Relaxed structures from a DFT study of Al on C's site at the triple Shockley stacking fault (5,3) on (0001) in SiC (P63mc); 4H polytype

They can include metastable forms, forms that only their symmetry keeps from distorting, and reference structures, such as a clean host or a free molecule. Many lattices were held, and may come from another functional. Learned potentials proposed many of the starting structures, and made any amorphous part.

A periodic cell with the fault and no guest (12 C and 12 Si atoms), relaxed in r2SCAN:
24
Lattice="3.0759 0 0 1.538 2.6638 0 -1.538 -0.8879 30.1988" pbc="T T T"
Si 0 0 0.008
C 0 0 1.901
Si 3.076 1.776 2.525
C 3.076 1.776 4.412
Si 1.538 0.888 5.044
C 1.538 0.888 6.936
Si 3.076 1.776 7.561
C 3.076 1.776 9.448
Si 0 0 10.075
C 0 0 11.963
Si 1.538 0.888 12.59
C 1.538 0.888 14.478
Si 3.076 1.776 15.104
C 3.076 1.776 16.991
Si 0 0 17.622
C 0 0 19.515
Si 3.076 1.776 20.14
C 3.076 1.776 22.027
Si 1.538 0.888 22.653
C 1.538 0.888 24.54
Si 0 0 25.172
C 0 0 27.064
Si 1.538 0.888 27.689
C 1.538 0.888 29.575

A periodic cell with the fault and no guest (24 C and 24 Si atoms), relaxed in r2SCAN:
48
Lattice="3.0759 0 0 1.538 2.6638 0 -1.538 -0.8879 60.4116" pbc="T T T"
Si 0 0 0.008
C 0 0 1.901
Si 1.538 0.888 2.526
C 1.538 0.888 4.413
Si 3.076 1.776 5.044
C 3.076 1.776 6.937
Si 1.538 0.888 7.561
C 1.538 0.888 9.448
Si 0 0 10.079
C 0 0 11.972
Si 1.538 0.888 12.596
C 1.538 0.888 14.483
Si 3.076 1.776 15.115
C 3.076 1.776 17.008
Si 1.538 0.888 17.632
C 1.538 0.888 19.519
Si 0 0 20.15
C 0 0 22.043
Si 1.538 0.888 22.667
C 1.538 0.888 24.555
Si 3.076 1.776 25.181
C 3.076 1.776 27.07
Si 0 0 27.696
C 0 0 29.584
Si 1.538 0.888 30.21
C 1.538 0.888 32.097
Si 3.076 1.776 32.728
C 3.076 1.776 34.621
Si 1.538 0.888 35.245
C 1.538 0.888 37.133
Si 0 0 37.759
C 0 0 39.647
Si 3.076 1.776 40.278
C 3.076 1.776 42.171
Si 0 0 42.795
C 0 0 44.682
Si 1.538 0.888 45.313
C 1.538 0.888 47.206
Si 0 0 47.83
C 0 0 49.717
Si 3.076 1.776 50.349
C 3.076 1.776 52.242
Si 0 0 52.866
C 0 0 54.753
Si 1.538 0.888 55.384
C 1.538 0.888 57.277
Si 0 0 57.901
C 0 0 59.789

A periodic cell with the fault and a point defect at one site (1 Al, 143 C and 144 Si atoms, charge -1), relaxed in r2SCAN:
288
Lattice="9.2277 -5.3276 0 0 10.6552 0 -1.538 -0.8879 30.1988" pbc="T T T"
Si 4.615 -2.665 0.011
Si 7.69 -2.665 0.011
Si 0 -0.001 0.011
Si 3.076 -0.001 0.011
Si 6.152 -0.001 0.011
Si 1.539 2.662 0.011
Si 4.614 2.663 0.011
Si 7.69 2.662 0.011
Si 0.001 5.326 0.011
Si 3.077 5.326 0.011
Si 6.152 5.326 0.011
Si 1.538 7.99 0.011
C 4.615 -2.664 1.901
C 7.691 -2.664 1.901
C 0.001 -0.001 1.9
C 3.077 -0.001 1.901
C 6.153 -0.001 1.9
C 1.539 2.663 1.901
C 4.615 2.663 1.901
C 7.691 2.663 1.901
C 0.001 5.327 1.901
C 3.077 5.327 1.9
C 6.153 5.327 1.901
C 1.539 7.991 1.901
Si 6.153 -3.552 2.524
Si 1.539 -0.889 2.523
Si 4.615 -0.889 2.523
Si 7.691 -0.889 2.524
Si 0.001 1.775 2.523
Si 3.077 1.775 2.524
Si 6.153 1.775 2.523
Si 1.539 4.439 2.523
Si 4.615 4.439 2.523
Si 7.691 4.439 2.524
Si 0.001 7.103 2.524
Si 3.077 7.103 2.523
C 6.153 -3.552 4.405
C 1.538 -0.888 4.404
C 4.616 -0.888 4.404
C 7.691 -0.888 4.405
C 0.001 1.775 4.404
C 3.077 1.776 4.405
C 6.153 1.775 4.404
C 1.54 4.44 4.404
C 4.615 4.44 4.404
C 7.69 4.439 4.405
C 0.001 7.103 4.405
C 3.077 7.104 4.405
Si 7.69 -4.44 5.037
Si 3.077 -1.775 5.035
Si 6.153 -1.777 5.037
Si 1.539 0.888 5.037
Si 4.615 0.888 5.037
Si 7.691 0.888 5.038
Si 0.002 3.551 5.035
Si 3.077 3.552 5.037
Si 6.152 3.551 5.035
Si 1.539 6.216 5.037
Si 4.615 6.216 5.038
Si 0 8.879 5.037
C 7.689 -4.44 6.923
C 3.076 -1.774 6.919
C 6.154 -1.777 6.923
C 1.538 0.888 6.922
C 4.615 0.888 6.922
C 7.692 0.887 6.924
C 0.003 3.55 6.919
C 3.077 3.552 6.922
C 6.15 3.55 6.919
C 1.539 6.217 6.923
C 4.614 6.217 6.924
C -0.001 8.879 6.923
Si 1.538 -0.889 7.549
Si 4.615 -0.889 7.549
Si 7.695 -0.891 7.548
Si 0 1.775 7.549
Si 3.077 1.776 7.55
Si 6.153 1.776 7.549
Si 1.539 4.44 7.549
Si 4.615 4.44 7.549
Si 7.686 4.437 7.548
Si 3.076 7.108 7.548
Si 6.152 -3.552 7.554
Si 0.001 7.103 7.554
C 6.153 -3.551 9.436
C 1.536 -0.888 9.427
C 4.617 -0.888 9.427
C 7.699 -0.893 9.424
C -0.001 1.774 9.427
C 3.077 1.776 9.428
C 6.154 1.774 9.427
C 1.54 4.442 9.427
C 4.614 4.442 9.427
C 7.682 4.435 9.423
C 0.001 7.104 9.436
C 3.077 7.114 9.424
Si -0.01 -0.006 10.048
Si 6.164 -0.006 10.048
Si 3.077 5.341 10.048
Si 4.615 -2.66 10.066
Si 7.693 -2.665 10.066
Si 3.077 -0.002 10.056
Si 1.537 2.665 10.056
Si 4.617 2.665 10.057
Si 7.688 2.663 10.066
Si 0.004 5.327 10.066
Si 6.15 5.327 10.066
Si 1.539 7.995 10.066
C 4.616 -2.658 11.949
C 7.695 -2.667 11.949
C -0.021 -0.012 11.914
C 3.077 -0.002 11.932
C 6.175 -0.012 11.913
C 1.537 2.666 11.932
C 4.617 2.666 11.932
C 7.687 2.661 11.949
C 0.006 5.327 11.949
C 6.148 5.327 11.949
C 3.077 5.354 11.913
C 1.538 7.998 11.949
Si 1.511 0.872 12.534
Si 4.643 0.872 12.534
Si 3.077 3.585 12.534
Si 7.687 -4.444 12.579
Si 3.077 -1.771 12.584
Si 6.159 -1.775 12.579
Si 7.694 0.883 12.579
Si 0.005 3.55 12.585
Si 6.149 3.55 12.584
Si 1.542 6.222 12.579
Si 4.612 6.222 12.579
Si -0.005 8.88 12.579
C 1.481 0.855 14.379
C 4.672 0.855 14.38
C 3.077 3.619 14.379
C 7.685 -4.444 14.464
C 3.077 -1.771 14.473
C 6.16 -1.777 14.464
C 7.696 0.884 14.464
C 0.005 3.55 14.473
C 6.149 3.55 14.473
C 1.54 6.223 14.464
C 4.613 6.224 14.464
C -0.006 8.878 14.464
Si 3.077 1.776 14.78
Si 6.153 -3.551 15.099
Si 1.533 -0.889 15.1
Si 4.62 -0.889 15.1
Si 7.692 -0.887 15.106
Si -0.003 1.772 15.101
Si 6.157 1.772 15.1
Si 1.541 4.446 15.1
Si 4.613 4.446 15.1
Si 7.69 4.44 15.106
Si 0.001 7.104 15.099
Si 3.077 7.105 15.106
C 6.153 -3.551 16.983
C 1.487 -0.969 16.992
C 4.665 -0.969 16.992
C 7.684 -0.884 16.997
C -0.096 1.772 16.992
Al 3.076 1.776 16.957
C 6.248 1.773 16.992
C 7.696 4.444 16.997
C 1.493 4.525 16.992
C 4.659 4.525 16.992
C 0.001 7.104 16.983
C 3.076 7.097 16.997
Si 4.632 -2.704 17.621
Si 7.647 -2.659 17.621
Si 0.004 0.002 17.631
Si 6.149 0.002 17.631
Si 7.734 2.669 17.621
Si 3.076 5.324 17.631
Si -0.025 5.363 17.621
Si 6.178 5.363 17.621
Si 1.521 7.952 17.621
Si 3.076 -0.265 17.719
Si 1.309 2.796 17.719
Si 4.844 2.796 17.72
C 4.617 -2.677 19.527
C 7.677 -2.66 19.527
C 0.008 0.004 19.536
C 6.144 0.004 19.535
C 7.703 2.667 19.527
C -0.009 5.336 19.527
C 3.076 5.318 19.535
C 6.162 5.337 19.527
C 1.535 7.979 19.527
C 3.076 -0.058 19.603
C 1.487 2.692 19.603
C 4.664 2.693 19.603
Si 7.685 -0.885 20.148
Si 3.076 1.776 20.114
Si 7.695 4.442 20.148
Si 3.076 7.098 20.148
Si 6.152 -3.552 20.155
Si 1.532 -0.908 20.176
Si 4.62 -0.908 20.176
Si -0.02 1.78 20.176
Si 6.172 1.78 20.176
Si 1.524 4.455 20.176
Si 4.628 4.455 20.176
Si 0 7.103 20.155
C 6.152 -3.553 22.05
C 7.692 -0.89 22.045
C 3.076 1.775 22.032
C 7.687 4.437 22.045
C 0 7.102 22.05
C 3.076 7.105 22.045
C 1.527 -0.896 22.062
C 4.624 -0.896 22.063
C -0.012 1.769 22.063
C 6.163 1.769 22.063
C 1.537 4.451 22.062
C 4.614 4.452 22.063
Si 7.685 -4.445 22.674
Si 3.076 -1.776 22.669
Si 6.158 -1.779 22.674
Si 1.538 0.887 22.663
Si 4.614 0.887 22.663
Si 7.695 0.883 22.674
Si 0 3.551 22.669
Si 3.076 3.551 22.663
Si 6.151 3.551 22.669
Si 1.539 6.221 22.674
Si 4.613 6.221 22.674
Si -0.006 8.876 22.674
C 7.686 -4.443 24.563
C 3.076 -1.777 24.56
C 6.155 -1.779 24.563
C 1.538 0.887 24.556
C 4.614 0.887 24.556
C 7.693 0.884 24.563
C 0 3.551 24.56
C 3.076 3.55 24.556
C 6.152 3.55 24.56
C 1.538 6.218 24.563
C 4.613 6.218 24.563
C -0.004 8.876 24.563
Si 4.614 -2.663 25.186
Si 7.691 -2.666 25.186
Si -0.001 -0.001 25.183
Si 3.076 0 25.181
Si 6.152 -0.002 25.183
Si 1.539 2.662 25.181
Si 4.613 2.662 25.181
Si 7.688 2.661 25.186
Si 0.002 5.326 25.186
Si 3.076 5.327 25.183
Si 6.15 5.326 25.186
Si 1.537 7.992 25.186
C 4.614 -2.664 27.079
C 7.69 -2.666 27.079
C 0 -0.001 27.077
C 3.076 -0.001 27.076
C 6.152 -0.001 27.077
C 1.538 2.662 27.076
C 4.614 2.662 27.076
C 7.689 2.662 27.079
C 0.001 5.326 27.079
C 3.076 5.326 27.077
C 6.151 5.326 27.079
C 1.538 7.991 27.079
Si 7.69 -4.441 27.696
Si 3.076 -1.776 27.696
Si 6.152 -1.777 27.697
Si 1.538 0.887 27.695
Si 4.614 0.887 27.695
Si 7.69 0.886 27.696
Si 6.151 3.55 27.696
Si 0.001 3.55 27.696
Si 3.076 3.55 27.695
Si 1.539 6.214 27.696
Si 4.614 6.214 27.696
Si 0 8.878 27.696
C 7.69 -4.441 29.582
C 3.076 -1.777 29.582
C 6.153 -1.777 29.582
C 1.539 0.887 29.581
C 4.614 0.887 29.581
C 7.69 0.886 29.582
C 0.001 3.55 29.582
C 3.076 3.55 29.581
C 6.152 3.55 29.582
C 1.539 6.215 29.582
C 4.614 6.214 29.582
C 0 8.878 29.582

A periodic cell with the fault and a point defect at one site (1 Al, 143 C and 144 Si atoms, charge -1), relaxed in r2SCAN:
288
Lattice="9.2277 -5.3276 0 0 10.6552 0 -1.538 -0.8879 30.1988" pbc="T T T"
Si 4.615 -2.664 0.006
Si 7.691 -2.664 0.006
Si 0.001 0 0.006
Si 3.077 0 0.007
Si 6.153 0 0.006
Si 1.539 2.664 0.007
Si 4.614 2.664 0.006
Si 7.69 2.664 0.006
Si 0.001 5.327 0.006
Si 3.077 5.327 0.006
Si 6.153 5.327 0.006
Si 1.539 7.991 0.006
C 4.615 -2.664 1.893
C 7.69 -2.664 1.894
C 0.001 0 1.894
C 3.077 0 1.895
C 6.153 0 1.893
C 1.539 2.664 1.895
C 4.615 2.664 1.894
C 7.69 2.664 1.893
C 0.001 5.328 1.893
C 3.076 5.328 1.893
C 6.152 5.327 1.893
C 1.539 7.991 1.894
Si 6.152 -3.552 2.518
Si 1.539 -0.888 2.519
Si 4.615 -0.888 2.519
Si 7.691 -0.887 2.518
Si 0 1.776 2.519
Si 3.077 1.776 2.519
Si 6.153 1.775 2.518
Si 1.539 4.44 2.519
Si 4.614 4.44 2.518
Si 7.69 4.439 2.519
Si 0 7.103 2.518
Si 3.077 7.103 2.518
C 6.151 -3.554 4.397
C 1.538 -0.889 4.398
C 4.615 -0.89 4.398
C 7.691 -0.887 4.397
C 0 1.775 4.398
C 3.076 1.775 4.398
C 6.152 1.774 4.397
C 1.538 4.441 4.398
C 4.613 4.44 4.397
C 7.688 4.438 4.398
C -0.002 7.103 4.397
C 3.077 7.103 4.397
Si 7.688 -4.441 5.032
Si 3.077 -1.777 5.032
Si 6.155 -1.779 5.03
Si 1.538 0.887 5.032
Si 4.615 0.887 5.032
Si 7.69 0.887 5.035
Si 6.148 3.549 5.03
Si 0 3.552 5.031
Si 3.076 3.552 5.032
Si 1.538 6.219 5.03
Si 4.614 6.215 5.035
Si -0.001 8.878 5.031
C 7.687 -4.443 6.915
C 3.078 -1.777 6.915
C 6.16 -1.782 6.912
C 1.537 0.887 6.916
C 4.615 0.885 6.915
C 7.689 0.887 6.923
C 6.143 3.546 6.912
C 0.001 3.553 6.915
C 3.074 3.553 6.915
C 1.537 6.224 6.912
C 4.613 6.215 6.923
C -0.004 8.878 6.915
Si 1.537 -0.891 7.543
Si 4.624 -0.895 7.535
Si -0.003 1.776 7.543
Si 3.077 1.776 7.543
Si 7.678 4.432 7.535
Si 1.537 4.451 7.535
Si 6.154 -3.555 7.552
Si 7.692 -0.89 7.552
Si 6.149 1.773 7.552
Si 4.61 4.437 7.552
Si -0.001 7.106 7.552
Si 3.076 7.106 7.552
C 6.155 -3.556 9.434
C 1.538 -0.891 9.418
C 4.635 -0.901 9.4
C 7.694 -0.89 9.434
C -0.003 1.776 9.418
C 3.078 1.776 9.418
C 6.148 1.771 9.434
C 4.609 4.437 9.434
C 7.668 4.426 9.401
C 1.538 4.464 9.4
C -0.002 7.107 9.434
C 3.077 7.108 9.434
Si -0.027 -0.017 10.022
Si 3.103 -0.016 10.022
Si 1.538 2.694 10.021
Si 4.62 -2.665 10.065
Si 7.694 -2.667 10.069
Si 6.155 -0.006 10.065
Si 4.61 2.661 10.069
Si 7.684 2.662 10.065
Si 0.002 5.332 10.065
Si 3.073 5.332 10.065
Si 6.148 5.322 10.065
Si 1.538 7.995 10.069
C 4.621 -2.668 11.95
C -0.056 -0.033 11.867
C 3.132 -0.033 11.867
C 6.158 -0.005 11.95
C 1.538 2.728 11.867
C 7.683 2.66 11.95
C 0.001 5.334 11.95
C 3.075 5.334 11.95
C 6.146 5.323 11.95
C 7.693 -2.667 11.956
C 4.61 2.661 11.956
C 1.538 7.995 11.957
Si 1.538 0.887 12.284
Si 7.686 -4.444 12.585
Si 3.081 -1.779 12.585
Si 6.153 -1.777 12.59
Si 4.618 0.884 12.585
Si 7.69 0.887 12.588
Si 0.001 3.556 12.585
Si 3.075 3.556 12.585
Si 6.151 3.55 12.59
Si 1.538 6.216 12.59
Si 4.614 6.215 12.588
Si -0.005 8.877 12.585
C 7.593 -4.442 14.477
C 3.126 -1.859 14.477
C 6.146 -1.773 14.479
Al 1.538 0.887 14.467
C 4.711 0.886 14.476
C 7.69 0.887 14.477
C -0.046 3.636 14.477
C 3.123 3.636 14.476
C 6.158 3.555 14.479
C 1.538 6.208 14.479
C 4.614 6.215 14.477
C -0.05 8.796 14.477
Si 6.111 -3.543 15.104
Si 4.611 -0.887 15.104
Si 7.662 -0.857 15.104
Si 6.194 1.784 15.104
Si 1.538 4.436 15.104
Si 7.693 4.441 15.104
Si 4.643 4.471 15.104
Si -0.012 7.062 15.104
Si 3.089 7.063 15.104
Si 1.538 -1.159 15.208
Si -0.234 1.91 15.208
Si 3.31 1.91 15.208
C 6.142 -3.543 17.006
C 4.61 -0.885 17.001
C 7.678 -0.883 17.006
C 6.164 1.784 17.007
C 1.539 4.434 17.001
C 4.628 4.445 17.007
C 7.696 4.443 17.001
C 0.003 7.09 17.006
C 3.075 7.09 17.006
C 1.539 -0.945 17.092
C -0.048 1.804 17.092
C 3.126 1.804 17.091
Si 4.604 -2.664 17.631
Si 0.002 0 17.636
Si 3.076 0.001 17.636
Si 6.148 0.009 17.631
Si 1.539 2.663 17.636
Si 7.702 2.663 17.632
Si -0.005 5.318 17.631
Si 3.083 5.318 17.631
Si 6.158 5.337 17.632
Si 7.661 -2.647 17.673
Si 4.644 2.681 17.674
Si 1.539 7.957 17.673
C 4.607 -2.663 19.533
C 0.001 0 19.537
C 3.077 0 19.537
C 6.149 0.006 19.533
C 1.539 2.664 19.537
C 7.698 2.664 19.533
C -0.002 5.32 19.533
C 3.08 5.321 19.533
C 6.157 5.334 19.533
C 7.669 -2.652 19.562
C 4.637 2.676 19.562
C 1.539 7.966 19.562
Si 1.539 -0.895 20.149
Si -0.005 1.779 20.149
Si 3.083 1.779 20.15
Si 6.144 -3.548 20.161
Si 4.612 -0.886 20.151
Si 7.683 -0.882 20.161
Si 6.162 1.78 20.161
Si 1.539 4.436 20.151
Si 4.623 4.445 20.161
Si 7.694 4.441 20.151
Si 0 7.094 20.161
Si 3.078 7.094 20.161
C 1.538 -0.89 22.042
C 4.615 -0.889 22.043
C -0.001 1.776 22.043
C 3.078 1.776 22.043
C 1.538 4.44 22.043
C 7.69 4.439 22.043
C 6.148 -3.553 22.05
C 7.689 -0.884 22.05
C 6.157 1.774 22.05
C 4.616 4.444 22.05
C -0.003 7.1 22.05
C 3.079 7.1 22.05
Si 7.69 -4.44 22.663
Si 3.076 -1.777 22.663
Si 6.151 -1.775 22.665
Si 1.538 0.888 22.66
Si 4.615 0.888 22.663
Si 7.69 0.888 22.673
Si 0 3.552 22.663
Si 3.077 3.552 22.663
Si 6.153 3.552 22.665
Si 1.538 6.214 22.665
Si 4.614 6.215 22.673
Si 0 8.878 22.663
C 7.69 -4.44 24.552
C 3.077 -1.776 24.552
C 6.152 -1.776 24.554
C 1.538 0.888 24.55
C 4.614 0.888 24.552
C 7.69 0.888 24.559
C 0.001 3.552 24.552
C 3.076 3.552 24.552
C 6.153 3.552 24.554
C 1.539 6.215 24.554
C 4.614 6.215 24.559
C 0 8.879 24.552
Si 4.614 -2.663 25.18
Si 7.691 -2.664 25.178
Si 0.001 0 25.177
Si 3.076 0 25.177
Si 6.152 0 25.18
Si 1.539 2.663 25.177
Si 4.615 2.664 25.178
Si 7.691 2.664 25.18
Si 0.001 5.327 25.18
Si 3.076 5.327 25.18
Si 6.153 5.328 25.18
Si 1.539 7.991 25.178
C 4.614 -2.663 27.072
C 7.691 -2.664 27.07
C 0.001 0 27.07
C 3.076 0 27.07
C 6.152 0 27.072
C 1.539 2.663 27.07
C 4.615 2.664 27.07
C 7.691 2.664 27.072
C 0.001 5.327 27.072
C 3.076 5.327 27.072
C 6.153 5.328 27.072
C 1.539 7.991 27.07
Si 7.691 -4.44 27.691
Si 3.076 -1.776 27.691
Si 6.153 -1.776 27.692
Si 1.539 0.888 27.691
Si 4.614 0.888 27.691
Si 7.691 0.888 27.691
Si 0.001 3.551 27.691
Si 3.077 3.551 27.691
Si 6.153 3.552 27.691
Si 1.539 6.216 27.692
Si 4.615 6.216 27.691
Si 0.001 8.88 27.691
C 7.691 -4.44 29.575
C 3.076 -1.776 29.575
C 6.153 -1.776 29.575
C 1.539 0.888 29.575
C 4.614 0.888 29.575
C 7.691 0.888 29.575
C 0.001 3.551 29.575
C 3.077 3.551 29.575
C 6.153 3.552 29.575
C 1.539 6.216 29.575
C 4.615 6.215 29.575
C 0.001 8.879 29.575

A periodic cell with the fault and a point defect at one site (1 Al, 143 C and 144 Si atoms, charge -1), relaxed in r2SCAN:
288
Lattice="9.2277 -5.3276 0 0 10.6552 0 -1.538 -0.8879 30.1988" pbc="T T T"
Si 4.615 -2.666 0.017
Si 7.69 -2.666 0.015
Si 3.077 -0.002 0.015
Si 6.152 -0.003 0.017
Si 1.538 2.662 0.015
Si 4.614 2.662 0.015
Si 7.69 2.662 0.017
Si 0.001 5.326 0.017
Si 3.076 5.326 0.017
Si 6.152 5.325 0.017
Si 1.538 7.99 0.015
Si 0 10.653 0.015
C 4.615 -2.666 1.908
C 7.69 -2.666 1.907
C 0 -0.002 1.907
C 3.077 -0.002 1.907
C 6.152 -0.002 1.908
C 1.539 2.662 1.907
C 4.614 2.662 1.907
C 7.69 2.662 1.908
C 0.001 5.326 1.908
C 3.076 5.326 1.908
C 6.152 5.325 1.908
C 1.538 7.989 1.907
Si 6.152 -3.554 2.528
Si 1.539 -0.89 2.527
Si 4.614 -0.89 2.528
Si 7.69 -0.89 2.528
Si 0 1.774 2.527
Si 3.076 1.774 2.528
Si 6.152 1.774 2.528
Si 1.538 4.438 2.528
Si 4.614 4.438 2.528
Si 7.69 4.438 2.528
Si 0.001 7.101 2.528
Si 3.076 7.102 2.528
C 6.152 -3.554 4.412
C 1.538 -0.89 4.411
C 4.614 -0.89 4.412
C 7.69 -0.89 4.411
C 0 1.774 4.411
C 3.076 1.774 4.411
C 6.152 1.774 4.411
C 1.538 4.438 4.412
C 4.614 4.437 4.412
C 7.69 4.437 4.411
C 0 7.102 4.412
C 3.076 7.102 4.412
Si 7.69 -4.442 5.041
Si 3.076 -1.778 5.042
Si 6.152 -1.778 5.041
Si 1.538 0.886 5.041
Si 4.614 0.886 5.041
Si 7.69 0.886 5.041
Si 0 3.55 5.042
Si 3.076 3.55 5.041
Si 6.152 3.549 5.042
Si 1.538 6.214 5.041
Si 4.614 6.213 5.041
Si 0 8.878 5.041
C 7.69 -4.442 6.928
C 3.076 -1.778 6.929
C 6.152 -1.778 6.929
C 1.537 0.886 6.927
C 4.613 0.886 6.929
C 7.689 0.887 6.929
C 6.151 3.55 6.929
C -0.001 3.551 6.929
C 3.075 3.55 6.929
C 1.538 6.214 6.929
C 4.614 6.213 6.929
C 0 8.878 6.928
Si 6.152 -3.554 7.552
Si 1.538 -0.889 7.554
Si 4.614 -0.89 7.555
Si 7.689 -0.889 7.555
Si 0 1.774 7.553
Si 3.074 1.774 7.552
Si 6.151 1.774 7.555
Si 1.537 4.439 7.555
Si 4.613 4.438 7.555
Si 7.689 4.438 7.553
Si -0.001 7.103 7.552
Si 3.076 7.101 7.555
C 6.154 -3.554 9.431
C 1.538 -0.889 9.433
C 4.615 -0.89 9.435
C 7.689 -0.887 9.435
C 0 1.776 9.433
C 3.073 1.774 9.431
C 6.15 1.774 9.435
C 1.538 4.441 9.435
C 4.612 4.438 9.435
C 7.689 4.439 9.433
C 0 7.105 9.431
C 3.077 7.102 9.435
Si 4.618 -2.667 10.062
Si 7.69 -2.663 10.062
Si 0 -0.001 10.062
Si 3.077 -0.001 10.062
Si 6.152 -0.001 10.068
Si 1.538 2.664 10.062
Si 4.609 2.661 10.062
Si 7.689 2.663 10.062
Si 0 5.332 10.062
Si 3.076 5.327 10.068
Si 6.151 5.326 10.062
Si 1.539 7.99 10.062
C 4.623 -2.669 11.938
C 7.692 -2.661 11.94
C 0.001 0 11.94
C 3.078 -0.002 11.94
C 1.537 2.666 11.94
C 4.606 2.659 11.938
C 7.688 2.664 11.939
C 0.001 5.338 11.938
C 6.151 5.326 11.94
C 1.541 7.992 11.94
C 6.152 0 11.95
C 3.077 5.328 11.95
Si 7.689 -4.438 12.568
Si 3.087 -1.782 12.562
Si 6.156 -1.777 12.579
Si 1.541 0.889 12.568
Si 4.611 0.886 12.579
Si 7.69 0.892 12.579
Si 6.142 3.546 12.561
Si 0.001 3.565 12.562
Si 3.073 3.55 12.579
Si 1.539 6.22 12.579
Si 4.618 6.214 12.579
Si 0.001 8.878 12.568
C 7.689 -4.438 14.442
C 3.099 -1.787 14.428
C 1.541 0.89 14.442
C 6.131 3.54 14.428
C 0.001 3.577 14.428
C 0.001 8.878 14.442
C 6.159 -1.777 14.462
C 4.61 0.884 14.462
C 7.69 0.895 14.462
C 3.071 3.55 14.462
C 1.541 6.223 14.462
C 4.62 6.212 14.462
Si 1.565 -0.902 15.046
Si 0.001 1.806 15.046
Si 7.666 4.426 15.046
Si 6.159 -3.555 15.097
Si 4.62 -0.893 15.091
Si 7.694 -0.88 15.091
Si 3.071 1.773 15.097
Si 6.146 1.776 15.091
Si 1.536 4.447 15.091
Si 4.611 4.434 15.091
Si 0.001 7.112 15.097
Si 3.085 7.103 15.091
C 1.592 -0.918 16.892
C 0.002 1.838 16.892
C 7.638 4.41 16.891
C 6.163 -3.556 16.986
C 4.623 -0.895 16.974
C 7.694 -0.876 16.974
C 3.068 1.771 16.986
C 6.142 1.773 16.974
C 4.607 4.433 16.974
C 1.537 4.451 16.975
C 0.002 7.116 16.986
C 3.088 7.101 16.974
Si 0.001 0.001 17.317
Si 4.624 -2.668 17.62
Si 7.701 -2.652 17.615
Si 3.082 -0.013 17.615
Si 6.153 0.001 17.618
Si 1.53 2.675 17.615
Si 4.607 2.66 17.62
Si 7.677 2.667 17.615
Si 0.001 5.338 17.62
Si 3.077 5.328 17.618
Si 6.149 5.315 17.615
Si 1.553 7.995 17.615
C 4.628 -2.671 19.515
C 7.65 -2.576 19.51
Al 0.001 0 19.523
C 3.173 -0.007 19.51
C 6.153 0 19.513
C 7.636 2.585 19.51
C 4.602 2.657 19.515
C 1.581 2.751 19.51
C 0.001 5.343 19.515
C 3.077 5.328 19.513
C 6.057 5.32 19.51
C 1.594 7.912 19.51
Si 6.166 -3.559 20.134
Si 4.658 -0.901 20.14
Si 7.681 -0.843 20.14
Si 6.119 1.746 20.14
Si 3.064 1.769 20.134
Si 4.572 4.426 20.14
Si 1.549 4.484 20.14
Si 0.001 7.119 20.134
Si 3.11 7.073 20.14
Si 1.775 -1.024 20.255
Si 0.001 2.048 20.255
Si 7.455 4.304 20.255
C 6.16 -3.557 22.032
C 4.626 -0.898 22.043
C 7.693 -0.873 22.043
C 3.068 1.771 22.032
C 6.138 1.77 22.042
C 4.602 4.429 22.042
C 1.536 4.454 22.043
C 0 7.112 22.032
C 3.091 7.097 22.043
C 1.589 -0.917 22.134
C 0.001 1.834 22.134
C 7.64 4.41 22.134
Si 7.692 -4.441 22.671
Si 3.107 -1.794 22.706
Si 6.164 -1.778 22.661
Si 1.538 0.887 22.671
Si 4.607 0.879 22.661
Si 7.686 0.898 22.661
Si 3.065 3.549 22.661
Si 6.122 3.533 22.707
Si 0.001 3.587 22.707
Si 1.543 6.226 22.661
Si 4.622 6.206 22.661
Si 0.001 8.88 22.671
C 7.689 -4.44 24.567
C 3.099 -1.79 24.59
C 6.158 -1.779 24.557
C 1.54 0.888 24.567
C 4.609 0.883 24.557
C 7.689 0.893 24.557
C 3.07 3.548 24.557
C 6.13 3.538 24.59
C 0 3.576 24.59
C 1.539 6.221 24.557
C 4.619 6.21 24.557
C 0 8.876 24.567
Si 4.628 -2.673 25.197
Si 7.694 -2.662 25.189
Si 0 -0.001 25.185
Si 3.077 -0.006 25.189
Si 6.152 -0.001 25.18
Si 1.534 2.666 25.189
Si 4.6 2.655 25.197
Si 7.685 2.664 25.189
Si 0 5.342 25.197
Si 3.076 5.326 25.18
Si 6.151 5.321 25.189
Si 1.543 7.992 25.189
C 4.622 -2.67 27.089
C 7.691 -2.664 27.085
C 0 -0.002 27.083
C 3.077 -0.003 27.085
C 6.152 -0.002 27.079
C 1.537 2.663 27.085
C 4.606 2.658 27.09
C 7.689 2.663 27.085
C 0 5.335 27.089
C 3.076 5.326 27.079
C 6.152 5.324 27.085
C 1.54 7.99 27.085
Si 7.69 -4.441 27.7
Si 3.08 -1.779 27.7
Si 6.155 -1.777 27.702
Si 1.538 0.886 27.699
Si 4.613 0.884 27.702
Si 7.689 0.889 27.702
Si 6.149 3.548 27.7
Si 0 3.554 27.699
Si 3.073 3.55 27.702
Si 1.54 6.216 27.702
Si 4.616 6.211 27.702
Si 0 8.878 27.7
C 7.69 -4.442 29.588
C 3.077 -1.779 29.588
C 6.153 -1.777 29.59
C 1.538 0.886 29.588
C 4.614 0.884 29.59
C 7.689 0.886 29.59
C 6.151 3.549 29.588
C 0 3.551 29.588
C 3.075 3.551 29.59
C 1.539 6.214 29.59
C 4.614 6.212 29.59
C 0 8.877 29.588
